Relaxed structures from a DFT study of the gas-phase reaction CH3CH2OH + cyclo[NHSiH2NHSiH2] → CH3CH2OSiH2NHSiH2NH2; second reactant: a molecular model of a silazane ring of two Si, surface modeled: silicon nitride

They can include metastable forms and fragments. Learned potentials proposed many of the starting structures.

A free molecule (2 C, 12 H, 2 N, 1 O and 2 Si atoms, singlet), relaxed in ωB97X-D3(BJ):
19
pbc="F F F"
C -0.735 -1.557 -1.542
H 0.2 -0.976 -1.593
H -0.482 -2.626 -1.452
H -1.279 -1.407 -2.486
C -1.58 -1.106 -0.361
H -1.036 -1.276 0.586
H -2.515 -1.69 -0.314
O -1.941 0.267 -0.485
Si -1.145 1.447 0.337
H -1.906 2.679 0.027
H -1.139 1.13 1.789
N 0.509 1.644 -0.094
H 0.719 2.137 -0.95
Si 1.857 1.075 0.816
H 3.051 1.455 0.008
H 1.962 1.69 2.165
N 1.705 -0.607 1.135
H 1.739 -1.296 0.399
H 2.019 -0.983 2.015
